Relaxed point defects in HgCd3S8Li8 (Cmm2)

Each is one defect in a periodic cell, named by the atoms that it adds and removes. Nearby atoms may have rearranged, and its site needn't be the most stable one. Unless it was free, the lattice is the bulk crystal's, which may come from another functional.

Cd in place of one S atom (Cd13Hg4Li32S31, charge -4), loosely relaxed in r2SCAN+rVV10:
80
Lattice="8.0988 -8.1197 0 -8.0988 -8.1197 0 0 0 -11.7047" pbc="T T T"
Hg 0.291 -8.12 -11.682
Hg 3.82 -12.397 -11.636
Hg -7.024 -8.121 -11.576
Cd -4.164 -8.12 -11.592
Hg 3.819 -3.841 -11.633
S -1.785 -8.118 -10.337
S -2.102 -12.211 -10.222
S 2.339 -8.121 -10.208
S 6.274 -8.117 -10.193
S -2.103 -4.035 -10.222
S 1.791 -12.142 -10.117
S 1.791 -4.102 -10.119
Cd -5.184 -9.709 -9.485
Cd -5.184 -6.535 -9.485
Cd -2.084 -10.105 -8.774
Cd -2.084 -6.136 -8.773
Cd 1.973 -10.124 -8.72
Cd 5.976 -10.136 -8.715
Cd 1.973 -6.117 -8.721
Cd 5.977 -6.105 -8.716
Cd -7.32 -8.122 -8.577
S -0.04 -10.124 -7.123
S 3.975 -10.128 -7.085
S -0.04 -6.117 -7.123
S 3.976 -6.113 -7.087
S -0.216 -14.266 -6.99
S -3.957 -10.171 -7.008
S -3.957 -6.07 -7.008
S -0.216 -1.975 -6.988
Li 1.984 -14.236 -5.901
Li -0.067 -12.192 -5.916
Li 4.033 -12.177 -5.868
Li -4.035 -8.12 -5.85
Li 4.033 -4.064 -5.869
Li -0.067 -4.049 -5.915
Li 1.984 -2.005 -5.901
Li -0.054 -8.12 -5.848
Li 3.989 -8.12 -5.818
Li -2.033 -10.145 -5.664
Li 1.966 -10.144 -5.707
Li -2.034 -6.096 -5.664
Li 1.967 -6.096 -5.707
Li 5.979 -10.122 -5.607
Li 7.937 -8.12 -5.615
Li 5.979 -6.119 -5.608
S 2.001 -12.161 -4.453
S 2.001 -4.08 -4.453
S -2.068 -12.174 -4.384
S -6.138 -8.12 -4.402
S 1.969 -8.12 -4.368
S -2.068 -4.067 -4.383
S -2.014 -8.12 -4.341
S 5.947 -8.12 -4.241
Li -0.017 -12.161 -3.125
Li -4.105 -8.12 -3.064
Li -0.016 -4.08 -3.124
Li 1.961 -14.185 -2.963
Li 4.021 -12.19 -3.045
Li -0.032 -8.12 -2.977
Li 3.949 -8.119 -2.972
Li 4.022 -4.051 -3.044
Li 1.961 -2.056 -2.963
Li -2.033 -10.161 -2.89
Li 1.997 -10.175 -2.885
Li -2.033 -6.08 -2.89
Li 1.997 -6.066 -2.884
Li 6.005 -10.201 -2.836
Li 6.005 -6.039 -2.836
Li 8.052 -8.12 -2.709
S -0.064 -14.054 -1.77
S -4.067 -10.156 -1.776
S -4.067 -6.084 -1.776
S -0.064 -2.187 -1.77
S -0.011 -10.157 -1.667
S -0.012 -6.084 -1.667
S 3.984 -10.168 -1.594
S 3.984 -6.072 -1.592
Cd -0.088 -12.22 -0.075
Cd 4.362 -8.12 -0.066
Cd -0.089 -4.021 -0.075

Cd in place of one S atom (Cd13Hg4Li32S31, charge +3, atomic moments summing to 0.5 μB), relaxed in r2SCAN+rVV10:
80
Lattice="8.0988 -8.1197 0 -8.0988 -8.1197 0 0 0 -11.7047" pbc="T T T"
S 2.038 -12.051 -10.361
S 2.039 -4.188 -10.359
S -2.003 -12.135 -10.226
S 2.117 -8.12 -10.231
S -2.003 -4.106 -10.227
S -1.948 -8.121 -10.148
S 6.008 -8.121 -10.099
Cd -7.719 -8.121 -8.937
Cd 5.846 -10.291 -8.729
Cd -1.98 -10.155 -8.683
Cd 1.986 -10.092 -8.713
Cd -1.98 -6.086 -8.683
Cd 1.987 -6.147 -8.714
Cd 5.846 -5.95 -8.729
Cd 2.181 -13.633 -8.558
Cd 2.18 -2.607 -8.559
S 0.017 -14.279 -7.266
S 0.017 -1.962 -7.266
S 0.013 -10.199 -7.119
S 3.986 -10.187 -7.094
S -4.031 -10.127 -7.122
S -4.031 -6.114 -7.122
S 3.986 -6.053 -7.094
S 0.014 -6.042 -7.119
Li -4.051 -8.12 -5.871
Li 0.004 -8.12 -5.91
Li 3.984 -8.12 -5.903
Li -4.05 -12.157 -5.831
Li 0.002 -12.204 -5.847
Li 8.094 -8.12 -5.764
Li -4.05 -4.083 -5.831
Li 0.002 -4.036 -5.847
Li -1.974 -10.167 -5.663
Li 5.984 -10.13 -5.666
Li -1.974 -6.073 -5.663
Li 5.984 -6.11 -5.666
Li 1.991 -10.17 -5.634
Li -6.026 -10.113 -5.632
Li -6.026 -6.128 -5.631
Li 1.991 -6.071 -5.634
S -2.012 -12.209 -4.392
S 2.011 -12.221 -4.374
S -6.11 -8.12 -4.372
S -2.049 -8.12 -4.41
S 2.001 -8.12 -4.381
S 6.086 -8.12 -4.4
S -2.012 -4.031 -4.392
S 2.011 -4.02 -4.374
Li -0.001 -12.166 -3.071
Li 4.05 -12.162 -3.063
Li -4.082 -8.121 -3.141
Li -0.03 -8.12 -3.074
Li 4.044 -8.121 -3.131
Li -0.001 -4.075 -3.071
Li 4.049 -4.079 -3.064
Li 8.086 -8.12 -3.022
Li 1.992 -14.223 -2.856
Li -2.057 -10.157 -2.914
Li 1.992 -10.135 -2.857
Li 6.079 -10.137 -2.878
Li -2.057 -6.084 -2.914
Li 1.992 -6.106 -2.857
Li 6.079 -6.104 -2.879
Li 1.992 -2.018 -2.856
S -0.058 -10.15 -1.65
S 4.048 -10.126 -1.669
S -0.058 -6.091 -1.65
S 4.048 -6.115 -1.669
S -0.008 -14.222 -1.58
S -4.083 -10.129 -1.646
S -4.083 -6.112 -1.646
S -0.008 -2.019 -1.579
Cd -3.51 -8.12 -0.291
Hg -3.94 -12.207 -0.111
Cd -0.034 -12.148 -0.086
Hg 0.13 -8.121 -0.057
Cd 4.046 -8.121 -0.123
Hg 8.087 -8.121 -0.061
Cd -0.033 -4.092 -0.085
Hg -3.94 -4.034 -0.111

Cd in place of one S atom (Cd13Hg4Li32S31, charge +1, atomic moments summing to 0.6 μB), loosely relaxed in r2SCAN+rVV10:
80
Lattice="8.0988 -8.1197 0 -8.0988 -8.1197 0 0 0 -11.7047" pbc="T T T"
S 2.016 -12.141 -10.285
S -2.124 -8.121 -10.261
S 2.093 -8.119 -10.251
S 2.016 -4.098 -10.285
S -2.01 -12.154 -10.2
S 6.195 -8.122 -10.197
S -2.009 -4.085 -10.2
Cd -7.676 -8.119 -9.03
Cd 5.852 -10.18 -8.753
Cd 5.852 -6.061 -8.754
Cd 2.156 -14 -8.701
Cd -2.01 -10.117 -8.725
Cd 1.992 -10.125 -8.731
Cd -2.01 -6.124 -8.725
Cd 1.992 -6.114 -8.73
Cd 2.156 -2.237 -8.703
S -0.041 -14.256 -7.196
S -0.041 -1.985 -7.195
S -0.013 -10.158 -7.144
S 3.976 -10.165 -7.092
S -4.039 -10.132 -7.125
S -4.039 -6.109 -7.125
S -0.013 -6.083 -7.144
S 3.976 -6.076 -7.092
Li -0.017 -12.188 -5.887
Li 4.03 -12.194 -5.861
Li -4.066 -8.121 -5.865
Li -0.017 -8.121 -5.886
Li 3.992 -8.12 -5.867
Li -0.017 -4.053 -5.887
Li 4.03 -4.047 -5.861
Li 8.062 -8.12 -5.756
Li -2.002 -10.16 -5.678
Li 1.979 -10.151 -5.659
Li -6.078 -10.125 -5.667
Li 6.007 -10.132 -5.668
Li -6.078 -6.116 -5.667
Li -2.003 -6.081 -5.677
Li 1.979 -6.09 -5.658
Li 6.007 -6.109 -5.668
S -2.03 -12.197 -4.397
S 2.004 -12.191 -4.402
S -6.11 -8.121 -4.366
S -2.04 -8.12 -4.398
S 1.982 -8.121 -4.365
S 6.051 -8.12 -4.368
S 2.004 -4.05 -4.402
S -2.03 -4.044 -4.397
Li -0.002 -12.237 -3.059
Li 4.038 -12.152 -3.065
Li -4.066 -8.12 -3.106
Li 4.019 -8.121 -3.083
Li 4.038 -4.089 -3.065
Li -0.002 -4.004 -3.059
Li -0.037 -8.12 -3.025
Li 1.987 -14.189 -2.872
Li -2.028 -10.165 -2.899
Li 1.979 -10.151 -2.852
Li 8.058 -8.12 -2.916
Li -2.028 -6.076 -2.899
Li 1.979 -6.091 -2.852
Li 1.987 -2.052 -2.873
Li 6.077 -10.132 -2.838
Li 6.077 -6.109 -2.838
S -4.054 -10.159 -1.681
S -4.054 -6.081 -1.68
S -0.002 -14.223 -1.602
S -0.045 -10.173 -1.62
S 4.025 -10.126 -1.638
S -0.044 -6.068 -1.62
S 4.025 -6.115 -1.638
S -0.002 -2.018 -1.602
Hg -3.976 -12.181 -0.072
Cd -0.032 -12.23 -0.077
Hg -6.833 -8.121 -0.064
Cd -4.058 -8.12 -0.118
Cd 4.169 -8.121 -0.057
Hg -3.976 -4.06 -0.072
Cd -0.032 -4.011 -0.077
Hg 0.034 -8.12 -0.04

Cd in place of one S atom (Cd13Hg4Li32S31, charge -1, atomic moments summing to 0.5 μB), loosely relaxed in r2SCAN+rVV10:
80
Lattice="8.0988 -8.1197 0 -8.0988 -8.1197 0 0 0 -11.7047" pbc="T T T"
Hg 0.06 -8.121 -11.668
Cd 4.187 -8.121 -11.684
S -2.104 -8.122 -10.332
S -1.976 -12.154 -10.233
S 2.122 -8.122 -10.158
S 6.249 -8.121 -10.199
S -1.978 -4.082 -10.234
S 2.05 -12.467 -10.117
S 2.05 -3.779 -10.119
Cd -5.43 -9.562 -9.17
Cd -5.417 -6.691 -9.184
Cd 2.022 -10.287 -8.773
Cd -1.968 -10.109 -8.753
Cd -1.968 -6.129 -8.754
Cd 2.022 -5.958 -8.772
Cd 5.918 -10.194 -8.736
Cd 5.916 -6.046 -8.736
Cd -7.736 -8.118 -8.589
S 0.012 -10.146 -7.16
S 0.012 -6.095 -7.159
S -3.977 -10.157 -7.127
S 3.977 -10.149 -7.111
S -3.979 -6.086 -7.129
S 3.976 -6.091 -7.109
S -0.189 -14.24 -7.035
S -0.188 -2 -7.035
Li -0.052 -12.175 -5.895
Li 4.022 -12.191 -5.891
Li -4.032 -8.121 -5.877
Li -0.004 -8.12 -5.879
Li 3.987 -8.12 -5.854
Li -0.052 -4.065 -5.894
Li 4.023 -4.051 -5.889
Li 1.982 -14.224 -5.841
Li 1.982 -2.017 -5.837
Li -2.012 -10.137 -5.69
Li 1.991 -10.145 -5.693
Li -2.014 -6.104 -5.691
Li 1.991 -6.095 -5.692
Li 5.977 -10.135 -5.627
Li 7.955 -8.12 -5.634
Li 5.977 -6.106 -5.627
S -2.08 -12.153 -4.389
S 1.999 -12.175 -4.437
S -6.108 -8.12 -4.416
S -2.005 -8.12 -4.362
S 1.978 -8.12 -4.357
S -2.079 -4.087 -4.39
S 1.999 -4.065 -4.435
S 5.957 -8.12 -4.281
Li -0.031 -12.183 -3.102
Li 4.004 -12.196 -3.053
Li -4.073 -8.12 -3.089
Li -0.031 -4.056 -3.101
Li 4.004 -4.043 -3.051
Li -0.013 -8.12 -2.969
Li 3.969 -8.12 -3.001
Li 1.966 -14.194 -2.947
Li 1.98 -10.172 -2.867
Li 8.028 -8.12 -2.859
Li 1.98 -6.069 -2.867
Li 1.966 -2.046 -2.945
Li -2.027 -10.157 -2.848
Li 6.004 -10.183 -2.84
Li -2.026 -6.082 -2.85
Li 6.003 -6.057 -2.841
S -0.062 -14.119 -1.745
S -4.078 -10.144 -1.688
S -4.078 -6.094 -1.692
S -0.062 -2.12 -1.742
S -0.005 -10.186 -1.584
S 3.984 -10.142 -1.58
S -0.005 -6.054 -1.584
S 3.984 -6.098 -1.58
Hg -7.072 -8.118 -0.071
Cd 0.083 -12.288 -0.047
Hg -4.042 -12.138 -0.019
Cd -4.32 -8.118 -0.036
Hg -4.045 -4.102 -0.019
Cd 0.081 -3.953 -0.047

Cd in place of one S atom (Cd13Hg4Li32S31, charge -3, atomic moments summing to 0.5 μB), loosely relaxed in r2SCAN+rVV10:
80
Lattice="8.0988 -8.1197 0 -8.0988 -8.1197 0 0 0 -11.7047" pbc="T T T"
Hg 3.907 -12.282 -11.693
Hg 0.238 -8.121 -11.679
Hg 3.907 -3.958 -11.693
Hg -7.113 -8.121 -11.59
Cd -4.244 -8.12 -11.626
S -1.857 -8.122 -10.355
S -2.057 -12.175 -10.235
S 2.266 -8.121 -10.177
S 6.218 -8.122 -10.174
S -2.057 -4.063 -10.236
S 1.913 -12.303 -10.108
S 1.913 -3.937 -10.108
Cd -5.23 -9.59 -9.379
Cd -5.231 -6.65 -9.379
Cd 2.001 -10.212 -8.755
Cd -2.02 -10.097 -8.772
Cd -2.02 -6.144 -8.772
Cd 2.001 -6.029 -8.755
Cd 5.952 -10.165 -8.714
Cd 5.951 -6.076 -8.715
Cd -7.498 -8.121 -8.568
S -3.959 -10.165 -7.069
S -0.012 -10.138 -7.141
S 3.971 -10.141 -7.088
S -3.959 -6.075 -7.068
S -0.012 -6.103 -7.14
S 3.971 -6.1 -7.088
S -0.225 -14.256 -6.986
S -0.225 -1.985 -6.987
Li 1.98 -14.236 -5.893
Li -0.066 -12.186 -5.904
Li 4.027 -12.188 -5.882
Li -4.036 -8.12 -5.866
Li -0.033 -8.12 -5.866
Li -0.066 -4.055 -5.904
Li 4.027 -4.052 -5.882
Li 1.98 -2.005 -5.893
Li 3.985 -8.12 -5.835
Li -2.027 -10.139 -5.683
Li 1.976 -10.147 -5.706
Li -2.027 -6.102 -5.682
Li 1.976 -6.093 -5.706
Li 5.965 -10.131 -5.605
Li 7.933 -8.12 -5.607
Li 5.965 -6.11 -5.605
S 2.002 -12.17 -4.452
S 2.002 -4.07 -4.452
S -2.08 -12.154 -4.384
S -6.122 -8.12 -4.411
S 1.968 -8.12 -4.367
S -2.08 -4.087 -4.384
S -2.012 -8.12 -4.349
S 5.943 -8.12 -4.248
Li -0.022 -12.163 -3.12
Li -4.099 -8.12 -3.062
Li -0.022 -4.077 -3.12
Li 1.962 -14.19 -2.958
Li 4.011 -12.205 -3.049
Li -0.027 -8.12 -2.968
Li 3.949 -8.12 -2.989
Li 4.011 -4.035 -3.049
Li 1.962 -2.051 -2.958
Li -2.035 -10.157 -2.864
Li 1.987 -10.177 -2.889
Li -2.035 -6.084 -2.864
Li 1.987 -6.063 -2.889
Li 6.007 -10.202 -2.841
Li 6.007 -6.039 -2.841
Li 8.042 -8.121 -2.741
S -0.063 -14.067 -1.771
S -0.063 -2.174 -1.771
S -4.078 -10.147 -1.723
S -4.078 -6.093 -1.723
S -0.001 -10.174 -1.636
S 3.982 -10.156 -1.604
S -0.001 -6.067 -1.636
S 3.982 -6.085 -1.604
Cd -0.007 -12.254 -0.056
Cd -0.007 -3.986 -0.056
Cd 4.282 -8.12 -0.035

Cd in place of one Li atom (Cd13Hg4Li31S32, charge +1), loosely relaxed in r2SCAN+rVV10:
80
Lattice="8.0988 -8.1197 0 -8.0988 -8.1197 0 0 0 -11.7047" pbc="T T T"
S -2.001 -12.168 -10.217
S 2.008 -12.165 -10.223
S -6.046 -8.151 -10.233
S -2.046 -8.103 -10.24
S 2.057 -8.106 -10.232
S 6.052 -8.145 -10.24
S -1.997 -4.055 -10.206
S 2.003 -4.045 -10.217
Cd -2.104 -10.125 -8.776
Cd 2.131 -10.128 -8.777
Cd -5.972 -6.105 -8.775
Cd 5.997 -6.117 -8.778
Cd -1.992 -6.086 -8.712
Cd 2.016 -6.077 -8.716
Cd -1.992 -2.026 -8.715
Cd 2.017 -2.036 -8.713
S 0.006 -14.351 -7.228
S 0.008 -10.002 -7.235
S -4.049 -10.146 -7.132
S 4.066 -10.147 -7.131
S -4.032 -6.089 -7.126
S 0.009 -6.097 -7.117
S 4.049 -6.09 -7.131
S 0.01 -2.02 -7.121
Cd 0.009 -12.179 -6.014
Li -4.045 -8.12 -5.884
Li 4.053 -8.118 -5.886
Li -4.006 -4.057 -5.898
Li 0.004 -4.057 -5.894
Li 4.015 -4.058 -5.902
Li 0.003 -8.078 -5.813
Li 0.002 -0.04 -5.813
Li -6.068 -10.149 -5.675
Li -2.07 -10.087 -5.698
Li 2.094 -10.086 -5.697
Li -6 -6.15 -5.692
Li 6.03 -6.151 -5.699
Li -2.005 -6.086 -5.672
Li 2.032 -6.087 -5.674
Li -2.007 -2.031 -5.675
S -2.04 -12.179 -4.391
S 2.042 -12.177 -4.384
S -6.081 -8.122 -4.365
S -2.022 -8.117 -4.367
S 2.018 -8.116 -4.367
S 6.076 -8.122 -4.368
S -2.03 -4.058 -4.378
S 2.029 -4.058 -4.381
Li -4.051 -8.12 -3.072
Li 4.047 -8.12 -3.073
Li 0 -4.059 -3.077
Li -0.001 -12.18 -3.015
Li -0.002 -8.11 -3.006
Li -4.008 -4.059 -3.001
Li 4.008 -4.059 -3.006
Li -0.006 -0.01 -3.006
Li 6.063 -10.151 -2.863
Li -2.035 -6.087 -2.863
Li 2.009 -6.085 -2.864
Li 6.065 -6.124 -2.853
Li 2.009 -2.033 -2.862
Li -2.032 -10.113 -2.848
Li 2.007 -10.117 -2.85
Li -6.093 -6.129 -2.845
S -0.018 -14.193 -1.628
S -0.015 -10.166 -1.626
S -4.061 -10.144 -1.64
S 4.028 -10.144 -1.639
S -4.069 -6.094 -1.64
S -0.016 -6.072 -1.633
S 4.038 -6.095 -1.643
S -0.016 -2.046 -1.631
Cd -4.044 -8.12 -0.075
Cd 4.057 -8.119 -0.074
Cd 0.006 -12.18 -0.043
Hg 0.017 -8.106 -0.009
Hg -4.01 -4.059 -0.007
Cd 0.004 -4.059 -0.048
Hg 4.04 -4.06 -0.009
Hg 0.013 -0.016 -0.007

Li in place of one Hg atom (Cd24Hg7Li65S64, charge -1), relaxed in r2SCAN+rVV10:
160
Lattice="16.1976 0 0 0 -16.2394 0 8.0988 -8.1197 -11.7047" pbc="T T T"
Hg 12.124 -20.334 -11.703
Hg 20.298 -20.333 -11.703
Hg 16.204 -8.134 -11.701
S 9.982 -8.119 -10.299
S 22.404 -8.12 -10.294
S 10.092 -20.314 -10.184
S 14.19 -20.297 -10.214
S 18.215 -20.297 -10.22
S 22.313 -20.314 -10.18
S 10.143 -16.238 -10.195
S 14.153 -16.238 -10.21
S 18.251 -16.238 -10.204
S 22.262 -16.239 -10.202
S 10.093 -12.164 -10.184
S 14.19 -12.18 -10.215
S 18.215 -12.18 -10.22
S 22.311 -12.164 -10.18
S 14.119 -8.119 -10.247
S 18.275 -8.118 -10.24
Cd 10.113 -10.066 -8.751
Cd 10.113 -6.173 -8.752
Cd 6.084 -18.276 -8.705
Cd 10.127 -18.281 -8.704
Cd 14.181 -18.271 -8.708
Cd 18.229 -18.277 -8.708
Cd 6.085 -14.203 -8.704
Cd 10.126 -14.198 -8.703
Cd 14.181 -14.207 -8.708
Cd 18.228 -14.202 -8.708
Cd 6.093 -10.065 -8.748
Cd 14.172 -10.14 -8.723
Cd 18.234 -10.145 -8.723
Cd 6.094 -6.175 -8.748
Cd 14.173 -6.099 -8.723
Cd 18.233 -6.093 -8.722
S 8.104 -18.26 -7.119
S 12.151 -18.269 -7.125
S 16.203 -18.266 -7.122
S 20.255 -18.269 -7.125
S 8.104 -14.212 -7.117
S 12.151 -14.202 -7.125
S 16.203 -14.206 -7.122
S 20.255 -14.203 -7.125
S 8.102 -10.143 -7.132
S 12.139 -10.14 -7.143
S 16.201 -10.136 -7.14
S 20.263 -10.141 -7.142
S 8.102 -6.088 -7.133
S 12.138 -6.091 -7.144
S 16.201 -6.094 -7.139
S 20.264 -6.091 -7.143
Li 8.101 -20.302 -5.897
Li 12.149 -20.306 -5.882
Li 16.199 -20.305 -5.878
Li 20.249 -20.305 -5.881
Li 8.102 -16.237 -5.866
Li 12.155 -16.237 -5.881
Li 16.2 -16.237 -5.857
Li 20.245 -16.237 -5.882
Li 8.101 -12.171 -5.896
Li 12.149 -12.168 -5.882
Li 16.199 -12.168 -5.88
Li 20.249 -12.169 -5.881
Li 8.1 -8.117 -5.889
Li 12.147 -8.116 -5.893
Li 16.199 -8.117 -5.87
Li 20.25 -8.117 -5.893
Li 6.081 -18.271 -5.678
Li 10.132 -18.271 -5.678
Li 14.178 -18.273 -5.668
Li 18.233 -18.272 -5.669
Li 6.081 -14.21 -5.678
Li 10.132 -14.211 -5.678
Li 14.178 -14.209 -5.669
Li 18.233 -14.209 -5.669
Li 6.088 -10.151 -5.699
Li 10.121 -10.15 -5.7
Li 14.17 -10.147 -5.69
Li 18.236 -10.147 -5.689
Li 6.089 -6.091 -5.699
Li 10.12 -6.091 -5.7
Li 14.17 -6.093 -5.69
Li 18.236 -6.094 -5.689
S 6.078 -16.24 -4.368
S 10.118 -16.24 -4.367
S 14.17 -16.24 -4.373
S 18.225 -16.24 -4.373
S 6.069 -12.178 -4.373
S 10.125 -12.178 -4.374
S 14.164 -12.172 -4.378
S 18.228 -12.173 -4.379
S 6.073 -8.12 -4.376
S 10.12 -8.12 -4.376
S 14.176 -8.12 -4.372
S 18.215 -8.12 -4.372
S 6.069 -4.062 -4.373
S 10.125 -4.063 -4.374
S 14.164 -4.068 -4.377
S 18.228 -4.067 -4.378
Li 4.048 -16.247 -3.065
Li 12.151 -16.247 -3.064
Li 8.097 -12.188 -3.077
Li 4.043 -8.127 -3.072
Li 12.151 -8.126 -3.072
Li 8.097 -4.066 -3.077
Li 8.097 -16.244 -3.02
Li 16.196 -16.245 -2.991
Li 16.196 -12.254 -3.05
Li 4.041 -12.194 -3.026
Li 12.15 -12.194 -3.026
Li 8.095 -8.125 -3.036
Li 16.194 -8.123 -3.011
Li 4.042 -4.056 -3.026
Li 12.15 -4.055 -3.026
Li 16.195 -3.994 -3.046
Li 6.068 -14.212 -2.86
Li 10.114 -14.211 -2.859
Li 2.008 -10.162 -2.862
Li 6.061 -10.151 -2.868
Li 10.12 -10.152 -2.868
Li 14.173 -10.161 -2.861
Li 2.007 -6.08 -2.861
Li 6.062 -6.092 -2.868
Li 10.119 -6.091 -2.868
Li 14.175 -6.081 -2.861
Li 6.068 -2.032 -2.86
Li 10.115 -2.032 -2.86
Li 2.003 -14.218 -2.84
Li 14.181 -14.216 -2.839
Li 2.003 -2.026 -2.838
Li 14.181 -2.027 -2.836
S 4.05 -14.236 -1.624
S 8.09 -14.2 -1.622
S 12.131 -14.235 -1.624
S 16.191 -14.24 -1.626
S 8.089 -10.168 -1.629
S 16.189 -10.191 -1.614
S 4.038 -10.145 -1.62
S 12.14 -10.145 -1.62
S 4.039 -6.106 -1.622
S 8.089 -6.082 -1.626
S 12.14 -6.105 -1.622
S 16.189 -6.058 -1.609
S 8.09 -2.051 -1.624
S 4.052 -2.015 -1.622
S 12.129 -2.015 -1.621
S 16.191 -2.005 -1.624
Li 16.191 -16.24 -0.107
Cd 16.203 -12.268 -0.05
Cd 16.204 -3.983 -0.051
Cd 8.105 -12.185 -0.042
Cd 4.048 -8.128 -0.044
Hg 8.111 -8.134 -0.005
Cd 12.16 -8.128 -0.043
Hg 16.212 -8.132 -0.029
Hg 4.025 -4.053 -0.001
Cd 8.104 -4.071 -0.042
Hg 12.198 -4.054 -0.001
Cd 3.936 -0.009 -0.008
Cd 12.259 -0.008 -0.007

Li in place of one Cd atom (Cd23Hg8Li65S64, charge -1), relaxed in r2SCAN+rVV10:
160
Lattice="16.1976 0 0 0 -16.2394 0 8.0988 -8.1197 -11.7047" pbc="T T T"
Hg 8.113 -16.252 -11.703
Hg 12.296 -12.192 -11.652
Hg 8.114 -8.131 -11.703
Hg 20.105 -12.193 -11.646
S 10.13 -12.179 -10.254
S 14.359 -12.178 -10.27
S 18.028 -12.179 -10.279
S 22.264 -12.179 -10.251
S 10.109 -20.298 -10.211
S 14.207 -20.298 -10.191
S 18.199 -20.299 -10.198
S 22.296 -20.298 -10.205
S 10.158 -16.241 -10.207
S 14.169 -16.236 -10.197
S 18.24 -16.236 -10.189
S 22.249 -16.241 -10.213
S 10.159 -8.116 -10.207
S 14.169 -8.119 -10.197
S 18.24 -8.119 -10.188
S 22.249 -8.116 -10.213
Cd 6.083 -18.266 -8.705
Cd 10.13 -18.271 -8.705
Cd 14.185 -18.257 -8.704
Cd 18.226 -18.265 -8.704
Cd 6.076 -14.195 -8.726
Cd 10.134 -14.191 -8.724
Cd 14.187 -14.156 -8.744
Cd 18.219 -14.15 -8.746
Cd 6.075 -10.163 -8.725
Cd 10.135 -10.168 -8.725
Cd 14.186 -10.202 -8.745
Cd 18.221 -10.21 -8.747
Cd 6.084 -6.092 -8.705
Cd 10.13 -6.087 -8.705
Cd 14.185 -6.101 -8.704
Cd 18.226 -6.094 -8.704
S 8.105 -18.264 -7.121
S 12.157 -18.27 -7.125
S 16.204 -18.267 -7.117
S 20.251 -18.27 -7.125
S 8.103 -14.203 -7.139
S 12.16 -14.197 -7.141
S 16.202 -14.209 -7.129
S 20.242 -14.196 -7.143
S 12.161 -10.155 -7.141
S 20.242 -10.155 -7.143
S 8.103 -10.148 -7.14
S 16.202 -10.143 -7.13
S 8.105 -6.088 -7.121
S 12.157 -6.082 -7.125
S 16.204 -6.085 -7.117
S 20.251 -6.082 -7.126
Li 4.056 -20.297 -5.864
Li 8.102 -20.297 -5.865
Li 12.147 -20.297 -5.863
Li 16.2 -20.297 -5.878
Li 8.101 -16.23 -5.87
Li 12.15 -16.23 -5.894
Li 16.2 -16.233 -5.88
Li 20.249 -16.229 -5.896
Li 8.1 -12.177 -5.882
Li 12.15 -12.177 -5.878
Li 16.199 -12.177 -5.898
Li 20.248 -12.177 -5.879
Li 8.101 -8.124 -5.869
Li 12.15 -8.124 -5.894
Li 16.2 -8.121 -5.88
Li 20.249 -8.124 -5.896
Li 6.08 -18.27 -5.669
Li 10.134 -18.27 -5.668
Li 14.18 -18.271 -5.676
Li 18.232 -18.27 -5.676
Li 6.074 -14.205 -5.688
Li 10.135 -14.206 -5.687
Li 14.185 -14.21 -5.696
Li 18.223 -14.21 -5.697
Li 6.074 -10.155 -5.688
Li 10.136 -10.154 -5.687
Li 14.185 -10.151 -5.696
Li 18.223 -10.151 -5.697
Li 6.08 -6.091 -5.669
Li 10.134 -6.092 -5.668
Li 14.18 -6.091 -5.676
Li 18.232 -6.091 -5.676
S 6.07 -16.231 -4.381
S 10.124 -16.232 -4.379
S 14.174 -16.238 -4.373
S 18.217 -16.237 -4.372
S 6.068 -12.179 -4.373
S 10.124 -12.18 -4.373
S 14.165 -12.18 -4.373
S 18.226 -12.18 -4.374
S 6.07 -8.128 -4.381
S 10.123 -8.128 -4.378
S 14.174 -8.123 -4.373
S 18.217 -8.123 -4.372
S 6.066 -4.06 -4.368
S 10.132 -4.061 -4.369
S 14.169 -4.061 -4.364
S 18.225 -4.06 -4.366
Li 4.052 -16.254 -3.071
Li 12.142 -16.255 -3.07
Li 8.097 -12.185 -3.051
Li 16.196 -12.186 -3.079
Li 4.052 -8.117 -3.071
Li 12.143 -8.117 -3.07
Li 16.197 -4.066 -3.069
Li 8.095 -16.282 -3.012
Li 16.194 -16.244 -3.029
Li 4.052 -12.184 -3.027
Li 12.139 -12.184 -3.026
Li 8.094 -8.083 -3.01
Li 16.194 -8.124 -3.029
Li 4.051 -4.064 -3.005
Li 8.1 -4.066 -3.034
Li 12.144 -4.065 -3.003
Li 2.018 -14.211 -2.866
Li 6.079 -14.216 -2.856
Li 10.103 -14.216 -2.856
Li 14.162 -14.212 -2.867
Li 2.019 -10.151 -2.867
Li 14.161 -10.151 -2.866
Li 6.078 -10.145 -2.856
Li 10.103 -10.145 -2.856
Li 2.018 -6.091 -2.857
Li 14.163 -6.092 -2.857
Li 2.019 -2.031 -2.857
Li 14.162 -2.032 -2.857
Li 6.07 -6.093 -2.846
Li 10.111 -6.093 -2.843
Li 6.069 -2.029 -2.846
Li 10.112 -2.031 -2.845
S 8.089 -2.079 -1.654
S 4.039 -14.23 -1.622
S 8.09 -14.218 -1.606
S 12.139 -14.23 -1.622
S 16.187 -14.199 -1.624
S 16.188 -10.169 -1.626
S 4.039 -10.138 -1.621
S 8.09 -10.149 -1.606
S 12.139 -10.139 -1.62
S 4.03 -6.106 -1.618
S 12.149 -6.106 -1.616
S 16.188 -6.084 -1.624
S 8.089 -6.048 -1.649
S 4.03 -2.023 -1.616
S 12.148 -2.023 -1.615
S 16.188 -2.046 -1.626
Cd 8.104 -12.186 -0.053
Li 8.088 -4.06 -0.148
Cd 4.077 -16.251 -0.037
Cd 12.134 -16.252 -0.036
Hg 4.077 -12.191 -0.004
Hg 12.148 -12.191 -0.004
Cd 16.203 -12.187 -0.043
Cd 4.077 -8.122 -0.037
Cd 12.134 -8.123 -0.036
Hg 8.117 -7.985 -0.025
Cd 16.198 -4.067 -0.046
Hg 8.117 -0.154 -0.021
